Computed properties of Al2BiAsTe4 (P2/m)

This crystal was modelled from Tl2BiAsTe4 (P2/m; itself a constructed crystal) by replacing Tl by Al.

We optimised the atoms and lattice with plane-wave PBEsol in our DFT code, keeping the symmetry. For comparison we relaxed it with the machine-learned potential PET-OMat-S, r2SCAN (our DFT code) and the hybrid HISS (our DFT code).

Computing times, on virtual CPUs of a shared AMD EPYC server
Method | k-points | One run
PBEsol (our DFT code) | 6×9×5 | 76 s on 1 CPU
r2SCAN (our DFT code) | 6×9×5 | 69 s on 1 CPU
MGGAC (VASP) | 6×9×5 | not given
HSE06 (VASP) | 3×5×3 | not given
HISS (our DFT code) | 6×9×5 | 68 s on 8 CPUs
PET-OMat-S | n/a | under 1 s on 1 CPU
One run is the wall time to compute the 8-atom cell from scratch, at fixed geometry with those k-points, plus any analysis of its bands, orbitals and charges, which differs between methods.

HISS tends to make a metal's bands too wide and its moments too large, so a GGA is often nearer to measurement. HISS is a doubly range-separated hybrid on PBE, with exact exchange only at middle range. The density of states is a broadened average over interpolated bands, and can be 20% or more from the value at the Fermi level itself.

The crystal is monoclinic (P2/m). Its primitive cell in POSCAR format:
Al2BiAsTe4
1.0
7.2404 0 0.0602
0 4.0866 0
-2.3581 0 7.141
As Te Al Bi
1 4 2 1
Direct
0.5 0 0.5
0.2712 0 0.7758
0.7288 0 0.2242
0.252 0.5 0.233
0.748 0.5 0.767
0 0 0
0.5 0.5 0
0 0.5 0.5

Property | Method and value
Formation energy (eV/atom) | PBEsol gives −0.070, PET-OMat-S gives −0.055, r2SCAN gives −0.043
Volume per atom (Å³) | PBEsol gives 26.48, PET-OMat-S gives 28.03, r2SCAN gives 27.28, HISS gives 26.76
Bulk modulus (GPa) | PBEsol gives 52, PET-OMat-S gives 45
Density of states within 0.4 eV of E_F (states/eV per atom) | PBEsol gives 0.48, r2SCAN gives 0.48, HISS gives 0.37
Shear modulus (GPa) | PBEsol gives 18, PET-OMat-S gives 19
Debye temperature from elasticity (K) | PBEsol gives 184, PET-OMat-S gives 191

It has no band gap in PBEsol. It has none in HISS either.

At 0 K, PBEsol finds it unstable, with imaginary vibration at the zone centre (down to 44i cm⁻¹).